Relaxed structures from a DFT study of a Si vacancy near the interface of HfO2/SiO2 on Si0.75Ge0.25(001) strained to Si

They can include metastable forms and reference structures, such as a clean host or a free molecule. Learned potentials proposed many of the starting structures, and made any amorphous part.

A periodic cell (Ge22H4Hf33O130Si99, charge -1, net moment 1 μB), relaxed in r2SCAN:
288
Lattice="10.8885 0 0 0 10.8885 0 1.0626 -0.3853 38.1647" pbc="T T T"
O 2.775 2.744 0.074
O 8.24 8.117 0.117
Si 3.989 3.829 0.24
Si 9.416 9.24 0.214
Si 1.532 1.722 0.333
Si 1.934 7.028 0.303
Si 3.996 9.365 0.308
Si 7.14 6.956 0.402
Si 7.437 1.768 0.499
Si 9.068 3.538 0.502
Si 0.168 8.095 1.514
Ge 2.746 0.028 1.564
Si 5.602 2.729 1.62
Ge 5.513 8.14 1.643
Si 8.436 0.013 1.651
Ge 8.22 5.357 1.742
Si 2.993 5.47 1.651
Ge 10.881 2.714 1.774
Si 4.21 1.345 2.96
Ge 1.474 4.177 3.014
Si 9.72 6.754 2.978
Si 1.431 9.488 2.988
Ge 6.937 9.577 2.989
Si 6.829 4.056 3.147
Si 4.248 6.772 3.129
Si 9.679 1.262 3.194
Si 5.52 0.003 4.394
Ge 2.842 2.699 4.38
Ge 8.309 8.115 4.371
Si 2.817 8.162 4.391
Si 8.248 2.678 4.452
Si 5.553 5.427 4.533
Si 10.993 5.468 4.452
Si 0.16 10.802 4.492
Si 1.491 1.331 5.824
Si 6.87 1.331 5.784
Si 4.159 4.063 5.816
Si 9.63 4.064 5.806
Si 1.459 6.819 5.778
Si 6.936 6.788 5.845
Si 4.184 9.516 5.791
Si 9.639 9.477 5.801
Si 2.858 0.004 7.198
Ge 8.243 -0.05 7.162
Ge 5.495 2.668 7.191
Si 10.992 2.689 7.178
Ge 2.787 5.436 7.181
Si 8.295 5.433 7.204
Ge 10.96 8.107 7.209
Si 5.546 8.156 7.185
Si 9.632 1.317 8.539
Si 4.163 1.322 8.647
Si 1.42 4.064 8.578
Ge 6.89 4.07 8.579
Si 4.189 6.786 8.553
Si 9.597 6.77 8.641
Ge 1.456 9.537 8.585
Si 6.89 9.488 8.597
Si 5.499 5.443 9.944
Si 5.572 -0.032 9.985
Si 10.912 -0.036 9.963
Ge 8.262 2.626 9.965
Si 2.796 2.749 9.956
Si 10.951 5.391 9.978
Ge 2.838 8.129 9.989
Si 8.228 8.148 10.004
Si 1.382 1.368 11.227
Si 9.535 4.083 11.319
Si 6.881 6.732 11.318
Si 1.394 6.782 11.344
Si 4.25 9.492 11.348
Si 6.878 1.307 11.432
Si 4.196 4.077 11.36
Si 9.557 9.533 11.428
Ge 2.842 0.073 12.547
Ge 10.837 2.632 12.653
Si 5.688 2.841 12.737
Ge 7.948 5.15 12.744
Si 2.808 5.481 12.677
Si 10.905 8.108 12.742
Ge 5.567 8.07 12.796
Si 8.196 -0.032 12.918
Ge 1.429 4.036 13.913
Si 1.469 9.57 13.903
Si 4.271 1.354 14.009
Si 9.474 6.669 13.993
Si 4.101 6.761 14.198
Si 9.473 1.428 14.299
Ge 6.913 9.401 14.412
O 4.935 5.599 15.059
Si 2.608 2.478 15.186
Si 10.794 5.223 15.231
Si 3.143 8.714 15.343
Si 11.306 0.227 15.357
Si 4.929 10.391 15.369
O 7.113 4.007 15.556
O 1.526 1.374 15.748
Si 8.187 7.699 15.691
Si 8.491 3.112 15.846
O 9.774 4.139 15.983
Si 6.169 5.263 16.059
O 7.062 6.61 16.187
H 0.685 5.965 16.253
O 3.127 3.28 16.512
H 5.129 -0.074 16.79
O 2.406 8.637 16.846
O 11.14 10.297 16.785
O 8.964 8.04 17.124
Si 1.261 9.409 17.707
Si 2.735 3.438 18.063
Si 8.082 2.699 18.15
O 1.228 4.064 18.238
Si 5.564 4.62 18.236
O 10.114 5.919 18.244
Si 9.83 7.508 18.39
O 6.63 3.399 18.471
O 11.227 8.318 18.476
O 3.994 4.315 18.631
O 2.816 1.99 18.768
O 9.445 3.41 18.778
O 2.025 10.332 18.805
O 7.821 1.287 18.912
Si 10.664 4.513 18.852
O 6.072 5.641 19.421
Si 2.159 0.819 19.645
O 9.033 7.745 19.824
O 0.655 1.336 20.022
O 6.808 10.034 20.091
Si 7.683 0.511 20.323
O 10.901 4.771 20.428
O 9.249 0.221 20.697
Si 6.477 5.194 20.928
O 3.014 0.593 20.998
Si 10.518 1.049 21.21
O 7.922 4.552 21.246
Si 9.262 7.997 21.407
Hf 6.095 8.778 21.409
O 5.357 4.169 21.552
O 7.123 1.243 21.659
O 6.456 6.652 21.671
O 3.325 5.762 21.805
O 10.421 8.967 21.788
Hf 9.811 4.475 21.972
O 4.245 8.228 22.049
O 10.141 2.424 22.065
O 7.916 8.566 22.232
O 2.911 3.155 22.291
Si 3.963 4.365 22.317
O 9.408 6.587 22.26
O 1.638 7.715 22.283
O 11.231 0.308 22.47
Si 3.095 7.187 22.514
O 5.514 10.253 22.67
Hf 3.186 1.047 22.903
O 11.367 4.834 23.31
Hf 0.788 9.243 23.272
O 2.688 9.959 23.423
Hf 7.646 6.619 23.482
Hf 6.655 0.87 23.575
O 4.96 1.936 23.671
O 1.672 1.846 23.906
O 3.92 4.585 23.984
O 6.536 4.99 23.974
Hf 10.518 1.554 24.094
O 8.479 1.975 24.108
O 8.931 4.859 24.107
O 3.416 7.196 24.19
O 5.952 7.599 24.213
Hf 4.536 9.194 24.24
Hf 1.922 3.851 24.328
O 11.537 7.834 24.803
Hf 10.492 6.042 24.881
O 8.79 7.447 24.941
O 10.705 10.609 24.861
O 6.294 10.174 24.984
Hf 5.103 5.915 25.134
O 3.776 0.349 25.202
Hf 7.572 3.595 25.154
O 11.055 3.08 25.405
O 6.64 1.68 25.634
O 1.44 5.488 25.628
Hf 4.602 2.192 25.827
O 2.785 3.023 26.052
O 5.651 4.007 26.087
Hf 2.228 7.326 26.153
O 3.781 8.786 26.152
O 6.754 6.275 26.479
O 8.669 9.763 26.649
O 3.822 6.024 26.655
O 9.846 5.995 26.758
Hf 6.894 -0.232 26.85
Hf 8.354 7.582 26.928
Hf 10.587 10.421 26.92
O 1.513 0.779 26.985
O 1.343 9.123 27.009
Hf 3.085 10.481 27.036
O 8.05 3.753 27.052
O 9.972 1.449 27.166
Hf 0.992 2.717 27.297
O 4.748 0.914 27.482
O 6.534 8.851 27.686
Hf 6.559 4.912 28.036
O 2.012 6.916 28.216
O 10.025 7.942 28.168
O 7.307 1.136 28.305
O 10.436 3.907 28.346
Hf 8.924 2.486 28.516
O 2.279 3.796 28.464
O 4.945 3.693 28.617
Hf 3.436 5.468 28.642
O 8.074 6.165 28.696
Hf 10.004 5.847 28.896
O 5.272 6.405 28.989
O 2.826 9.728 29.009
O 10.671 10.333 29.003
Hf 0.884 8.506 29.12
Hf 5.635 1.877 29.336
O 0.955 1.865 29.484
O 7.337 3.451 29.542
Hf 5.79 8.351 29.514
O 5.45 10.512 29.814
O 3.757 1.517 30.023
Hf 2.383 2.972 30.34
O 11.117 6.927 30.255
O 9.31 1.867 30.412
O 2.934 5.114 30.523
O 7.403 8.206 30.491
Hf 10.929 0.482 30.721
Hf 3.645 10.377 30.667
O 9.562 4.658 30.878
O 4.44 8.485 31.032
O 0.94 9.355 31.029
O 5.872 2.5 31.382
Hf 7.953 3.232 31.535
O 1.971 0.852 31.733
O 1.074 3.685 31.795
Si 10.594 4.497 32.103
Si 7.728 8.39 32.064
O 3.52 3.374 32.207
O 7.083 4.913 32.203
O 9.188 7.822 32.32
Hf 11.18 7.866 32.289
O 9.903 0.078 32.411
O 2.407 7.211 32.398
O 7.485 9.936 32.443
Hf 2.532 5.179 32.599
Si 4.849 2.594 32.655
O 7.829 1.688 32.757
O 11.249 5.809 32.767
O 3.221 9.83 32.846
O 6.519 7.575 32.879
O 4.273 1.106 33.012
Si 8.429 0.229 33.058
Si 2.757 0.469 33.13
O 4.731 5.936 33.064
Hf 4.064 7.946 33.104
O 9.763 3.579 33.195
Si 6.381 5.924 33.215
O 5.433 3.309 34
O 11.175 8.714 34.082
O 1.914 0.77 34.435
O 2.451 5.175 34.557
O 7.175 5.817 34.633
O 8.268 0.046 34.679
Si 9.968 3.417 34.864
O 3.421 7.581 34.956
O 11.496 2.87 35.195
O 8.772 2.484 35.386
O 9.621 4.893 35.405
O 9.242 7.442 35.377
O 3.472 2.51 35.463
Si 5.098 2.771 35.526
Si 10.738 8.116 35.513
O 6.181 1.537 35.631
Si 1.937 1.938 35.574
Si 8.468 6.037 35.607
Si 2.436 6.423 35.586
Si 7.794 1.214 35.694
O 11.813 6.955 35.839
O 5.413 3.743 36.795
O 10.78 9.167 36.779
O 1.818 1.239 37.026
O 2.813 5.836 37.055
O 7.833 5.954 37.095
O 8.098 0.745 37.196
H 10.619 3.571 37.338
H 5.713 9.559 37.268
O 3.94 7.89 37.982

A periodic cell (Ge22H4Hf33O130Si99, charge -2), relaxed in r2SCAN:
288
Lattice="10.8885 0 0 0 10.8885 0 1.0626 -0.3853 38.1647" pbc="T T T"
O 2.825 2.762 0.04
O 8.296 8.131 0.086
Si 4.034 3.853 0.228
Si 9.462 9.264 0.205
Si 1.584 1.742 0.331
Si 1.983 7.05 0.305
Si 4.05 9.378 0.28
Si 7.192 6.979 0.4
Si 7.486 1.79 0.495
Si 9.123 3.559 0.483
Ge 2.811 0.048 1.54
Si 0.225 8.129 1.502
Si 8.495 0.039 1.641
Si 5.656 2.761 1.605
Si 3.053 5.495 1.643
Ge 5.572 8.174 1.627
Ge 8.289 5.384 1.722
Ge 0.052 2.749 1.761
Si 4.272 1.368 2.942
Ge 1.538 4.202 3.005
Si 9.787 6.782 2.964
Si 1.5 9.516 2.971
Ge 7 9.602 2.978
Si 6.898 4.084 3.122
Si 4.321 6.798 3.112
Si 9.746 1.289 3.175
Si 5.59 0.034 4.377
Ge 2.912 2.725 4.365
Si 8.32 2.71 4.426
Si 0.178 5.502 4.438
Ge 8.38 8.145 4.356
Si 2.891 8.192 4.369
Si 5.636 5.458 4.511
Si 0.235 10.838 4.47
Si 1.561 1.36 5.81
Si 6.947 1.367 5.756
Si 4.242 4.097 5.786
Si 9.704 4.093 5.783
Si 7.018 6.812 5.832
Si 1.542 6.85 5.758
Si 4.26 9.54 5.772
Si 9.714 9.516 5.773
Ge 8.323 -0.007 7.134
Si 2.938 0.035 7.173
Ge 5.585 2.711 7.159
Si 11.067 2.729 7.16
Ge 2.882 5.471 7.155
Si 8.387 5.464 7.192
Ge 11.042 8.149 7.172
Si 5.628 8.179 7.164
Si 9.697 1.367 8.522
Si 1.519 4.099 8.546
Si 4.286 6.804 8.548
Si 4.255 1.361 8.602
Ge 6.974 4.106 8.563
Si 9.707 6.808 8.615
Si 6.974 9.521 8.558
Ge 1.536 9.566 8.557
Si 5.666 0.014 9.932
Si 10.996 0.011 9.918
Si 2.915 2.799 9.917
Ge 8.325 2.666 9.97
Si 11.086 5.447 9.951
Si 5.594 5.459 9.954
Ge 2.922 8.156 9.96
Si 8.322 8.184 9.954
Si 1.499 1.407 11.154
Si 9.639 4.163 11.254
Si 7.003 6.771 11.289
Si 4.327 9.549 11.281
Si 6.9 1.354 11.424
Si 4.332 4.047 11.379
Si 1.546 6.798 11.371
Si 9.65 9.567 11.37
Ge 2.913 0.101 12.512
Ge 10.982 2.714 12.535
Ge 8.116 5.244 12.742
Si 3.016 5.503 12.713
Ge 5.654 8.145 12.7
Si 11.018 8.169 12.695
Si 8.271 0.005 12.831
Si 5.804 2.868 12.843
Ge 1.524 4.103 13.885
Si 9.582 6.789 13.941
Si 1.552 9.611 13.857
Si 4.311 1.374 13.968
Si 9.556 1.545 14.085
Si 4.404 6.768 14.224
Ge 6.963 9.453 14.346
Si 2.646 2.499 15.159
Si 10.856 5.301 15.174
Si 0.43 0.297 15.257
Si 3.222 8.73 15.314
Si 4.985 10.429 15.334
Si 8.466 3.324 15.411
O 7.166 4.358 15.523
Si 6.359 5.81 15.545
Si 8.055 7.595 15.563
O 1.542 1.414 15.721
O 9.783 4.219 15.857
H 0.724 5.971 16.262
O 3.134 3.284 16.519
O 8.143 2.313 16.683
O 11.097 10.341 16.671
H 5.215 -0.045 16.754
O 2.387 8.686 16.793
O 5.517 5.695 16.982
O 8.684 7.837 17.129
Si 1.182 9.427 17.602
Si 2.682 3.426 18.049
Si 7.901 2.749 18.205
O 1.147 3.999 18.213
O 10.093 5.9 18.239
O 6.534 3.613 18.307
Si 5.427 4.789 18.295
Si 9.712 7.469 18.322
O 11.077 8.342 18.305
O 9.304 3.438 18.719
O 3.895 4.346 18.663
O 2.771 1.979 18.772
Si 10.582 4.468 18.807
O 1.888 10.329 18.777
O 7.531 1.468 19.11
Si 2.085 0.804 19.621
O 5.932 5.692 19.556
O 8.984 7.714 19.81
O 0.605 1.361 20.046
O 6.734 10.048 20.146
Si 7.593 0.531 20.396
O 10.819 4.685 20.4
O 9.187 0.242 20.622
O 2.937 0.56 20.988
Si 6.412 5.18 21.005
Si 10.446 1.043 21.203
O 7.864 4.528 21.258
Si 9.214 7.966 21.388
Hf 6.047 8.761 21.442
O 5.319 4.123 21.618
O 7.118 1.196 21.791
O 3.287 5.734 21.832
O 6.408 6.63 21.765
O 10.38 8.933 21.767
Hf 9.763 4.458 21.963
O 10.062 2.401 22.086
O 4.196 8.205 22.073
O 7.88 8.546 22.235
O 2.864 3.127 22.314
O 9.357 6.563 22.264
O 1.59 7.683 22.301
Si 3.916 4.336 22.352
O 11.126 0.276 22.47
Si 3.049 7.161 22.534
O 5.456 10.229 22.716
Hf 3.148 1.012 22.888
O 11.317 4.802 23.315
Hf 0.729 9.219 23.27
O 2.627 9.94 23.432
Hf 7.612 6.608 23.522
Hf 6.607 0.826 23.663
O 4.912 1.906 23.707
O 1.625 1.797 23.9
O 3.868 4.558 24.015
O 6.495 4.971 23.999
Hf 10.465 1.523 24.097
O 8.885 4.851 24.14
O 8.437 1.955 24.172
O 3.37 7.172 24.21
Hf 1.868 3.807 24.332
O 5.909 7.582 24.256
Hf 4.479 9.166 24.271
O 11.5 7.811 24.811
Hf 10.457 6.019 24.893
O 10.659 10.58 24.875
O 8.767 7.448 24.965
O 6.248 10.127 25.038
O 3.742 0.303 25.228
Hf 7.531 3.578 25.176
Hf 5.062 5.89 25.153
O 11.02 3.045 25.413
O 1.402 5.458 25.633
O 6.592 1.65 25.685
Hf 4.552 2.167 25.841
O 2.735 2.991 26.064
O 5.608 3.98 26.111
Hf 2.183 7.298 26.166
O 3.737 8.748 26.183
O 6.728 6.244 26.492
O 3.781 5.999 26.673
O 8.625 9.754 26.682
O 9.818 5.977 26.773
Hf 6.839 -0.259 26.898
Hf 8.319 7.567 26.948
Hf 10.547 10.4 26.933
O 1.476 0.752 27.003
O 1.301 9.098 27.024
O 8.018 3.733 27.071
Hf 3.047 10.453 27.055
O 9.944 1.43 27.188
Hf 0.959 2.692 27.309
O 4.71 0.89 27.507
O 6.509 8.805 27.709
Hf 6.529 4.892 28.055
O 1.968 6.888 28.229
O 9.988 7.927 28.184
O 7.282 1.115 28.34
O 10.409 3.888 28.357
Hf 8.897 2.47 28.532
O 2.252 3.774 28.476
O 4.913 3.675 28.645
Hf 3.402 5.449 28.656
O 8.044 6.145 28.713
Hf 9.976 5.829 28.907
O 5.242 6.379 29.006
O 2.789 9.701 29.027
O 10.639 10.314 29.021
Hf 0.851 8.489 29.132
Hf 5.607 1.863 29.35
O 0.937 1.845 29.499
Hf 5.771 8.318 29.537
O 7.314 3.441 29.557
O 5.424 10.476 29.817
O 3.737 1.491 30.043
O 11.089 6.91 30.266
O 9.293 1.856 30.427
Hf 2.365 2.951 30.352
O 2.907 5.095 30.537
O 7.389 8.188 30.511
Hf 10.91 0.465 30.735
Hf 3.621 10.349 30.677
O 9.547 4.643 30.884
O 4.414 8.457 31.043
O 0.921 9.337 31.041
O 5.856 2.484 31.388
Hf 7.937 3.219 31.549
O 1.954 0.831 31.747
O 1.058 3.661 31.806
Si 10.58 4.478 32.108
Si 7.716 8.377 32.082
O 3.506 3.357 32.219
O 7.072 4.907 32.207
O 9.176 7.809 32.339
Hf 11.17 7.846 32.3
O 9.886 0.068 32.424
O 2.395 7.19 32.41
O 7.471 9.923 32.458
Hf 2.516 5.16 32.617
Si 4.837 2.578 32.664
O 7.808 1.674 32.766
O 11.238 5.788 32.773
O 6.503 7.564 32.893
O 3.212 9.813 32.852
O 4.265 1.088 33.018
Si 8.413 0.219 33.072
Si 2.75 0.452 33.141
O 4.724 5.92 33.08
Hf 4.054 7.927 33.117
O 9.746 3.564 33.198
Si 6.374 5.911 33.23
O 5.441 3.297 33.994
O 11.184 8.709 34.078
O 1.917 0.758 34.449
O 2.445 5.17 34.571
O 7.183 5.811 34.638
O 8.258 0.039 34.691
Si 9.969 3.411 34.87
O 3.414 7.577 34.963
O 11.5 2.863 35.18
O 3.478 2.518 35.446
O 8.771 2.481 35.386
O 9.629 4.894 35.396
O 9.25 7.446 35.365
Si 5.106 2.775 35.529
Si 10.745 8.121 35.516
O 6.182 1.536 35.64
Si 1.947 1.94 35.578
Si 8.48 6.04 35.609
Si 2.433 6.419 35.602
Si 7.795 1.212 35.709
O 11.809 6.949 35.842
O 5.437 3.77 36.77
O 10.809 9.189 36.758
O 1.845 1.25 37.031
O 2.826 5.845 37.065
O 7.857 5.967 37.097
O 8.118 0.749 37.203
H 5.758 9.561 37.227
H 10.667 3.582 37.311
O 3.999 7.894 37.953

A periodic cell (Ge22H4Hf33O130Si99, charge -2), relaxed in r2SCAN:
288
Lattice="10.8885 0 0 0 10.8885 0 1.0626 -0.3853 38.1647" pbc="T T T"
O 2.821 2.725 0.037
O 8.292 8.095 0.089
Si 4.024 3.822 0.232
Si 9.453 9.234 0.212
Si 1.575 1.71 0.325
Si 1.973 7.02 0.304
Si 4.045 9.345 0.287
Si 7.183 6.948 0.403
Si 7.474 1.759 0.493
Si 9.113 3.524 0.486
Ge 2.799 0.013 1.541
Si 0.214 8.093 1.505
Si 8.478 0.004 1.641
Si 5.644 2.723 1.607
Si 3.036 5.459 1.643
Ge 5.563 8.136 1.635
Ge 8.275 5.347 1.725
Ge 10.93 2.708 1.76
Si 4.262 1.329 2.945
Ge 1.526 4.16 3.007
Si 9.776 6.742 2.966
Si 1.491 9.476 2.974
Ge 6.991 9.564 2.983
Si 6.888 4.041 3.126
Si 4.308 6.755 3.114
Si 9.736 1.247 3.175
Si 5.577 -0.009 4.382
Ge 2.9 2.684 4.369
Si 8.308 2.661 4.429
Si 0.162 5.455 4.441
Si 2.88 8.147 4.372
Ge 8.37 8.104 4.359
Si 5.623 5.412 4.512
Si 0.222 10.792 4.471
Si 1.548 1.313 5.81
Si 6.941 1.313 5.764
Si 4.234 4.049 5.791
Si 9.687 4.045 5.787
Si 1.533 6.798 5.758
Si 7.005 6.769 5.83
Si 4.249 9.492 5.777
Si 9.708 9.467 5.782
Ge 8.311 -0.067 7.148
Si 2.925 -0.015 7.173
Ge 5.575 2.658 7.162
Si 11.05 2.677 7.16
Ge 2.874 5.424 7.16
Si 8.364 5.418 7.191
Si 5.616 8.128 7.172
Ge 11.034 8.09 7.176
Si 9.683 1.316 8.529
Si 1.508 4.044 8.539
Si 4.248 1.303 8.602
Ge 6.945 4.069 8.568
Si 9.692 6.748 8.615
Si 4.272 6.759 8.561
Ge 1.532 9.506 8.557
Si 6.965 9.453 8.577
Si 10.979 -0.065 9.91
Si 5.658 -0.042 9.939
Si 2.897 2.737 9.906
Si 11.081 5.393 9.943
Ge 8.312 2.64 9.958
Si 5.552 5.399 9.98
Ge 2.925 8.117 9.982
Si 8.306 8.096 9.979
Si 1.511 1.311 11.127
Si 9.666 4.09 11.254
Si 6.988 6.668 11.327
Si 4.351 9.488 11.321
Si 6.887 1.334 11.398
Si 4.266 3.99 11.402
Si 1.525 6.755 11.365
Si 9.637 9.496 11.372
Ge 2.923 0.055 12.529
Ge 10.986 2.587 12.501
Si 2.92 5.44 12.744
Si 11.023 8.118 12.712
Si 8.279 0.003 12.772
Si 5.769 2.825 12.83
Ge 8.187 5.179 12.78
Ge 5.694 8.085 12.752
Ge 1.381 4.04 13.908
Si 1.552 9.571 13.873
Si 4.268 1.38 13.993
Si 9.605 6.771 14.004
Si 9.543 1.493 14.085
Si 4.332 6.723 14.205
Ge 6.998 9.536 14.314
Si 2.586 2.508 15.196
Si 8.475 3.485 15.217
Si 10.46 4.96 15.159
Si 0.431 0.245 15.287
Si 3.236 8.694 15.305
Si 4.981 10.422 15.322
O 7.042 4.341 15.477
Si 6.048 5.637 15.591
Si 8.247 7.871 15.596
O 1.525 1.38 15.751
O 6.998 6.894 15.986
H 11.147 5.32 16.414
O 8.334 2.534 16.615
O 3.049 3.317 16.557
O 11.16 10.284 16.715
H 5.213 -0.085 16.752
O 2.455 8.644 16.806
O 5.17 5.388 16.954
O 8.932 8.105 17.109
Si 1.272 9.389 17.637
Si 2.632 3.394 18.102
Si 7.974 2.795 18.15
O 6.536 3.537 18.303
O 1.136 4.032 18.317
Si 5.355 4.639 18.345
O 10.052 5.971 18.287
Si 9.795 7.565 18.359
O 11.226 8.309 18.415
O 2.697 1.908 18.721
O 9.317 3.523 18.771
O 3.866 4.182 18.833
O 1.985 10.269 18.815
Si 10.582 4.557 18.875
O 7.681 1.444 19.001
O 5.924 5.634 19.509
Si 2.075 0.761 19.634
O 9.001 7.827 19.807
O 0.57 1.278 20.022
O 6.71 10.11 20.114
Si 7.585 0.588 20.351
O 10.823 4.799 20.458
O 9.144 0.25 20.716
O 2.929 0.595 21.007
Si 6.402 5.205 20.988
Si 10.437 1.048 21.218
O 7.851 4.561 21.274
Si 9.206 8.026 21.394
Hf 6.036 8.813 21.407
O 5.311 4.162 21.63
O 7.044 1.297 21.708
O 6.398 6.674 21.711
O 3.283 5.779 21.827
O 10.368 8.98 21.81
Hf 9.742 4.488 21.989
O 10.086 2.435 22.07
O 4.196 8.25 22.077
O 9.336 6.61 22.25
O 7.857 8.597 22.222
O 2.845 3.172 22.32
Si 3.902 4.378 22.348
O 1.588 7.727 22.305
O 11.145 0.315 22.489
Si 3.047 7.204 22.532
O 5.457 10.275 22.689
Hf 3.132 1.056 22.901
O 11.31 4.845 23.328
Hf 0.733 9.257 23.289
O 2.632 9.978 23.441
Hf 7.598 6.65 23.496
Hf 6.598 0.889 23.604
O 4.899 1.951 23.697
O 1.618 1.843 23.917
O 3.859 4.601 24.013
O 6.49 5.015 23.99
Hf 10.463 1.562 24.102
O 8.43 1.998 24.129
O 8.88 4.887 24.126
O 3.369 7.211 24.208
O 5.906 7.619 24.245
Hf 1.863 3.853 24.339
Hf 4.487 9.209 24.256
O 11.493 7.847 24.822
Hf 10.449 6.057 24.895
O 10.655 10.619 24.881
O 8.752 7.474 24.955
O 6.251 10.183 25.003
Hf 5.058 5.93 25.148
O 3.738 0.349 25.225
Hf 7.524 3.616 25.166
O 11.009 3.086 25.419
O 1.395 5.498 25.642
O 6.592 1.694 25.654
Hf 4.553 2.203 25.839
O 2.735 3.028 26.065
O 5.606 4.019 26.101
Hf 2.186 7.335 26.165
O 3.741 8.79 26.172
O 6.719 6.282 26.493
O 3.779 6.033 26.67
O 8.625 9.778 26.67
O 9.802 6.006 26.77
Hf 6.844 -0.224 26.867
Hf 8.313 7.596 26.941
Hf 10.546 10.428 26.934
O 1.474 0.783 27
O 1.304 9.13 27.024
O 8.013 3.763 27.061
Hf 3.048 10.487 27.052
O 9.939 1.456 27.182
Hf 0.955 2.722 27.308
O 4.716 0.919 27.497
O 6.498 8.85 27.694
Hf 6.524 4.921 28.049
O 1.974 6.923 28.23
O 9.987 7.954 28.179
O 7.277 1.145 28.317
O 10.402 3.917 28.354
Hf 8.891 2.497 28.525
O 2.245 3.806 28.473
O 4.911 3.698 28.631
Hf 3.399 5.478 28.651
O 8.037 6.174 28.711
Hf 9.967 5.856 28.905
O 5.238 6.409 29
O 2.791 9.732 29.024
O 10.637 10.34 29.019
Hf 0.849 8.514 29.131
Hf 5.607 1.886 29.342
O 0.93 1.873 29.493
Hf 5.766 8.35 29.525
O 7.308 3.463 29.552
O 5.426 10.51 29.818
O 3.732 1.517 30.03
Hf 2.363 2.975 30.345
O 11.086 6.931 30.261
O 9.285 1.876 30.419
O 2.911 5.116 30.533
O 7.382 8.206 30.499
Hf 10.907 0.49 30.731
Hf 3.624 10.377 30.676
O 9.54 4.663 30.883
O 4.416 8.483 31.037
O 0.912 9.358 31.039
O 5.851 2.503 31.383
Hf 7.931 3.236 31.544
O 1.951 0.85 31.738
O 1.054 3.683 31.798
Si 10.573 4.496 32.106
Si 7.709 8.393 32.071
O 3.5 3.373 32.214
O 7.066 4.922 32.203
O 9.169 7.828 32.328
Hf 11.162 7.865 32.298
O 9.88 0.086 32.416
O 2.389 7.208 32.403
O 7.464 9.941 32.441
Hf 2.511 5.177 32.609
Si 4.831 2.593 32.659
O 7.801 1.689 32.759
O 11.231 5.806 32.771
O 3.203 9.827 32.847
O 6.5 7.58 32.887
O 4.258 1.101 33.003
Si 8.406 0.233 33.061
Si 2.742 0.467 33.133
O 4.719 5.937 33.072
Hf 4.046 7.943 33.112
O 9.745 3.574 33.194
Si 6.368 5.928 33.224
O 5.432 3.305 33.995
O 11.171 8.716 34.082
O 1.906 0.767 34.439
O 2.443 5.173 34.561
O 7.173 5.821 34.633
O 8.252 0.042 34.678
Si 9.963 3.412 34.867
O 3.408 7.581 34.958
O 11.494 2.867 35.18
O 3.471 2.516 35.444
O 8.767 2.479 35.38
O 9.62 4.893 35.394
O 9.241 7.444 35.367
Si 5.098 2.772 35.526
Si 10.737 8.117 35.517
O 6.176 1.534 35.629
Si 1.939 1.94 35.576
Si 8.47 6.038 35.608
Si 2.429 6.418 35.596
Si 7.789 1.21 35.701
O 11.805 6.946 35.833
O 5.428 3.754 36.778
O 10.799 9.173 36.769
O 1.837 1.238 37.022
O 2.816 5.831 37.055
O 7.845 5.952 37.094
O 8.11 0.735 37.192
H 5.758 9.528 37.237
H 10.654 3.549 37.314
O 3.995 7.863 37.959
